Relaxed structures from a DFT study of Cu (Fm-3m); in tension along [100]

They can include metastable forms, forms that only their symmetry keeps from distorting, and reference structures, such as a clean host or a free molecule. Many lattices were held, and may come from another functional.

The crystal (Cu), relaxed in r2SCAN with its tensile strain held at 1% and its other strains free:
{"group": "I4/mmm", "cell": {"a": 2.517, "c": 3.609}, "sites": [["Cu", "2a", 0, 0, 0]]}

The crystal (Cu), relaxed in r2SCAN with its tensile strain held at 2.5% and its other strains free:
{"group": "I4/mmm", "cell": {"a": 2.502, "c": 3.663}, "sites": [["Cu", "2a", 0, 0, 0]]}

The crystal (Cu), relaxed in r2SCAN with its tensile strain held at 5% and its other strains free:
{"group": "I4/mmm", "cell": {"a": 2.48, "c": 3.752}, "sites": [["Cu", "2a", 0, 0, 0]]}

The crystal (Cu), relaxed in r2SCAN with its tensile strain held at 7.5% and its other strains free:
{"group": "I4/mmm", "cell": {"a": 2.461, "c": 3.841}, "sites": [["Cu", "2a", 0, 0, 0]]}

The crystal (Cu), relaxed in r2SCAN with its tensile strain held at 10% and its other strains free:
{"group": "I4/mmm", "cell": {"a": 2.445, "c": 3.931}, "sites": [["Cu", "2a", 0, 0, 0]]}

The crystal (Cu), relaxed in r2SCAN with its tensile strain held at 12.5% and its other strains free:
{"group": "I4/mmm", "cell": {"a": 2.43, "c": 4.02}, "sites": [["Cu", "2a", 0, 0, 0]]}

The crystal (Cu), relaxed in r2SCAN with its tensile strain held at 15% and its other strains free:
{"group": "I4/mmm", "cell": {"a": 2.419, "c": 4.109}, "sites": [["Cu", "2a", 0, 0, 0]]}

The crystal (Cu), relaxed in r2SCAN with its tensile strain held at 17.5% and its other strains free:
{"group": "I4/mmm", "cell": {"a": 2.409, "c": 4.199}, "sites": [["Cu", "2a", 0, 0, 0]]}

The crystal (Cu), relaxed in r2SCAN with its tensile strain held at 20% and its other strains free:
{"group": "I4/mmm", "cell": {"a": 2.4, "c": 4.288}, "sites": [["Cu", "2a", 0, 0, 0]]}

The crystal (Cu), relaxed in r2SCAN with its tensile strain held at 22.5% and its other strains free:
{"group": "I4/mmm", "cell": {"a": 2.393, "c": 4.377}, "sites": [["Cu", "2a", 0, 0, 0]]}

The crystal (Cu), relaxed in r2SCAN with its tensile strain held at 25% and its other strains free:
{"group": "I4/mmm", "cell": {"a": 2.386, "c": 4.467}, "sites": [["Cu", "2a", 0, 0, 0]]}

The crystal (Cu), relaxed in r2SCAN with its tensile strain held at 27.5% and its other strains free:
{"group": "I4/mmm", "cell": {"a": 2.381, "c": 4.556}, "sites": [["Cu", "2a", 0, 0, 0]]}

The crystal (Cu), relaxed in r2SCAN with its tensile strain held at 30% and its other strains free:
{"group": "I4/mmm", "cell": {"a": 2.377, "c": 4.645}, "sites": [["Cu", "2a", 0, 0, 0]]}

The crystal (Cu), relaxed in r2SCAN with its tensile strain held at 32.5% and its other strains free:
{"group": "I4/mmm", "cell": {"a": 2.372, "c": 4.735}, "sites": [["Cu", "2a", 0, 0, 0]]}

The crystal (Cu), relaxed in r2SCAN with its tensile strain held at 35% and its other strains free:
{"group": "I4/mmm", "cell": {"a": 2.369, "c": 4.824}, "sites": [["Cu", "2a", 0, 0, 0]]}

The crystal (Cu), relaxed in r2SCAN with its tensile strain held at 40% and its other strains free:
{"group": "I4/mmm", "cell": {"a": 2.363, "c": 5.003}, "sites": [["Cu", "2a", 0, 0, 0]]}

The crystal (Cu), relaxed in r2SCAN with its tensile strain held at 42.5% and its other strains free:
{"group": "I4/mmm", "cell": {"a": 2.359, "c": 5.092}, "sites": [["Cu", "2a", 0, 0, 0]]}

The crystal (Cu), relaxed in r2SCAN with its tensile strain held at 45% and its other strains free:
{"group": "I4/mmm", "cell": {"a": 2.358, "c": 5.181}, "sites": [["Cu", "2a", 0, 0, 0]]}

The crystal (Cu), relaxed in r2SCAN with its tensile strain held at 37.5% and its other strains free:
{"group": "I4/mmm", "cell": {"a": 2.365, "c": 4.913}, "sites": [["Cu", "2a", 0, 0, 0]]}

The crystal (Cu), relaxed in r2SCAN with its tensile strain held at 26.25% and its other strains free:
{"group": "I4/mmm", "cell": {"a": 2.384, "c": 4.511}, "sites": [["Cu", "2a", 0, 0, 0]]}

The crystal (Cu), relaxed in r2SCAN with its tensile strain held at 25.62% and its other strains free:
{"group": "I4/mmm", "cell": {"a": 2.385, "c": 4.489}, "sites": [["Cu", "2a", 0, 0, 0]]}

The crystal (Cu), relaxed in PBEsol with its tensile strain held at 1% and its other strains free:
{"group": "I4/mmm", "cell": {"a": 2.509, "c": 3.599}, "sites": [["Cu", "2a", 0, 0, 0]]}

The crystal (Cu), relaxed in PBEsol with its tensile strain held at 2.5% and its other strains free:
{"group": "I4/mmm", "cell": {"a": 2.495, "c": 3.652}, "sites": [["Cu", "2a", 0, 0, 0]]}

The crystal (Cu), relaxed in PBEsol with its tensile strain held at 5% and its other strains free:
{"group": "I4/mmm", "cell": {"a": 2.474, "c": 3.741}, "sites": [["Cu", "2a", 0, 0, 0]]}

The crystal (Cu), relaxed in PBEsol with its tensile strain held at 7.5% and its other strains free:
{"group": "I4/mmm", "cell": {"a": 2.455, "c": 3.83}, "sites": [["Cu", "2a", 0, 0, 0]]}

The crystal (Cu), relaxed in PBEsol with its tensile strain held at 10% and its other strains free:
{"group": "I4/mmm", "cell": {"a": 2.439, "c": 3.919}, "sites": [["Cu", "2a", 0, 0, 0]]}

The crystal (Cu), relaxed in PBEsol with its tensile strain held at 12.5% and its other strains free:
{"group": "I4/mmm", "cell": {"a": 2.424, "c": 4.009}, "sites": [["Cu", "2a", 0, 0, 0]]}

The crystal (Cu), relaxed in PBEsol with its tensile strain held at 15% and its other strains free:
{"group": "I4/mmm", "cell": {"a": 2.413, "c": 4.098}, "sites": [["Cu", "2a", 0, 0, 0]]}

The crystal (Cu), relaxed in PBEsol with its tensile strain held at 17.5% and its other strains free:
{"group": "I4/mmm", "cell": {"a": 2.402, "c": 4.187}, "sites": [["Cu", "2a", 0, 0, 0]]}

The crystal (Cu), relaxed in PBEsol with its tensile strain held at 20% and its other strains free:
{"group": "I4/mmm", "cell": {"a": 2.394, "c": 4.276}, "sites": [["Cu", "2a", 0, 0, 0]]}

The crystal (Cu), relaxed in PBEsol with its tensile strain held at 22.5% and its other strains free:
{"group": "I4/mmm", "cell": {"a": 2.386, "c": 4.365}, "sites": [["Cu", "2a", 0, 0, 0]]}

The crystal (Cu), relaxed in PBEsol with its tensile strain held at 25% and its other strains free:
{"group": "I4/mmm", "cell": {"a": 2.38, "c": 4.454}, "sites": [["Cu", "2a", 0, 0, 0]]}

The crystal (Cu), relaxed in PBEsol with its tensile strain held at 27.5% and its other strains free:
{"group": "I4/mmm", "cell": {"a": 2.374, "c": 4.543}, "sites": [["Cu", "2a", 0, 0, 0]]}

The crystal (Cu), relaxed in PBEsol with its tensile strain held at 30% and its other strains free:
{"group": "I4/mmm", "cell": {"a": 2.37, "c": 4.632}, "sites": [["Cu", "2a", 0, 0, 0]]}

The crystal (Cu), relaxed in PBEsol with its tensile strain held at 32.5% and its other strains free:
{"group": "I4/mmm", "cell": {"a": 2.365, "c": 4.721}, "sites": [["Cu", "2a", 0, 0, 0]]}

The crystal (Cu), relaxed in PBEsol with its tensile strain held at 35% and its other strains free:
{"group": "I4/mmm", "cell": {"a": 2.363, "c": 4.81}, "sites": [["Cu", "2a", 0, 0, 0]]}

The crystal (Cu), relaxed in PBEsol with its tensile strain held at 40% and its other strains free:
{"group": "I4/mmm", "cell": {"a": 2.357, "c": 4.988}, "sites": [["Cu", "2a", 0, 0, 0]]}

The crystal (Cu), relaxed in PBEsol with its tensile strain held at 42.5% and its other strains free:
{"group": "I4/mmm", "cell": {"a": 2.354, "c": 5.078}, "sites": [["Cu", "2a", 0, 0, 0]]}

The crystal (Cu), relaxed in PBEsol with its tensile strain held at 45% and its other strains free:
{"group": "I4/mmm", "cell": {"a": 2.352, "c": 5.167}, "sites": [["Cu", "2a", 0, 0, 0]]}

The crystal (Cu), relaxed in PBEsol with its tensile strain held at 37.5% and its other strains free:
{"group": "I4/mmm", "cell": {"a": 2.359, "c": 4.899}, "sites": [["Cu", "2a", 0, 0, 0]]}

The crystal (Cu), relaxed in RPBE with its tensile strain held at 1% and its other strains free:
{"group": "I4/mmm", "cell": {"a": 2.587, "c": 3.71}, "sites": [["Cu", "2a", 0, 0, 0]]}

The crystal (Cu), relaxed in RPBE with its tensile strain held at 2.5% and its other strains free:
{"group": "I4/mmm", "cell": {"a": 2.573, "c": 3.765}, "sites": [["Cu", "2a", 0, 0, 0]]}

The crystal (Cu), relaxed in RPBE with its tensile strain held at 5% and its other strains free:
{"group": "I4/mmm", "cell": {"a": 2.551, "c": 3.857}, "sites": [["Cu", "2a", 0, 0, 0]]}

The crystal (Cu), relaxed in RPBE with its tensile strain held at 7.5% and its other strains free:
{"group": "I4/mmm", "cell": {"a": 2.532, "c": 3.948}, "sites": [["Cu", "2a", 0, 0, 0]]}

The crystal (Cu), relaxed in RPBE with its tensile strain held at 10% and its other strains free:
{"group": "I4/mmm", "cell": {"a": 2.516, "c": 4.04}, "sites": [["Cu", "2a", 0, 0, 0]]}

The crystal (Cu), relaxed in RPBE with its tensile strain held at 12.5% and its other strains free:
{"group": "I4/mmm", "cell": {"a": 2.502, "c": 4.132}, "sites": [["Cu", "2a", 0, 0, 0]]}

The crystal (Cu), relaxed in RPBE with its tensile strain held at 15% and its other strains free:
{"group": "I4/mmm", "cell": {"a": 2.49, "c": 4.224}, "sites": [["Cu", "2a", 0, 0, 0]]}

The crystal (Cu), relaxed in RPBE with its tensile strain held at 17.5% and its other strains free:
{"group": "I4/mmm", "cell": {"a": 2.48, "c": 4.316}, "sites": [["Cu", "2a", 0, 0, 0]]}

The crystal (Cu), relaxed in RPBE with its tensile strain held at 20% and its other strains free:
{"group": "I4/mmm", "cell": {"a": 2.472, "c": 4.408}, "sites": [["Cu", "2a", 0, 0, 0]]}

The crystal (Cu), relaxed in RPBE with its tensile strain held at 22.5% and its other strains free:
{"group": "I4/mmm", "cell": {"a": 2.464, "c": 4.499}, "sites": [["Cu", "2a", 0, 0, 0]]}

The crystal (Cu), relaxed in RPBE with its tensile strain held at 25% and its other strains free:
{"group": "I4/mmm", "cell": {"a": 2.459, "c": 4.591}, "sites": [["Cu", "2a", 0, 0, 0]]}

The crystal (Cu), relaxed in RPBE with its tensile strain held at 27.5% and its other strains free:
{"group": "I4/mmm", "cell": {"a": 2.453, "c": 4.683}, "sites": [["Cu", "2a", 0, 0, 0]]}

The crystal (Cu), relaxed in RPBE with its tensile strain held at 30% and its other strains free:
{"group": "I4/mmm", "cell": {"a": 2.45, "c": 4.775}, "sites": [["Cu", "2a", 0, 0, 0]]}

The crystal (Cu), relaxed in RPBE with its tensile strain held at 32.5% and its other strains free:
{"group": "I4/mmm", "cell": {"a": 2.444, "c": 4.867}, "sites": [["Cu", "2a", 0, 0, 0]]}

The crystal (Cu), relaxed in RPBE with its tensile strain held at 40% and its other strains free:
{"group": "I4/mmm", "cell": {"a": 2.437, "c": 5.142}, "sites": [["Cu", "2a", 0, 0, 0]]}

The crystal (Cu), relaxed in RPBE with its tensile strain held at 42.5% and its other strains free:
{"group": "I4/mmm", "cell": {"a": 2.434, "c": 5.234}, "sites": [["Cu", "2a", 0, 0, 0]]}

The crystal (Cu), relaxed in RPBE with its tensile strain held at 35% and its other strains free:
{"group": "I4/mmm", "cell": {"a": 2.442, "c": 4.958}, "sites": [["Cu", "2a", 0, 0, 0]]}

The crystal (Cu), relaxed in RPBE with its tensile strain held at 37.5% and its other strains free:
{"group": "I4/mmm", "cell": {"a": 2.439, "c": 5.05}, "sites": [["Cu", "2a", 0, 0, 0]]}
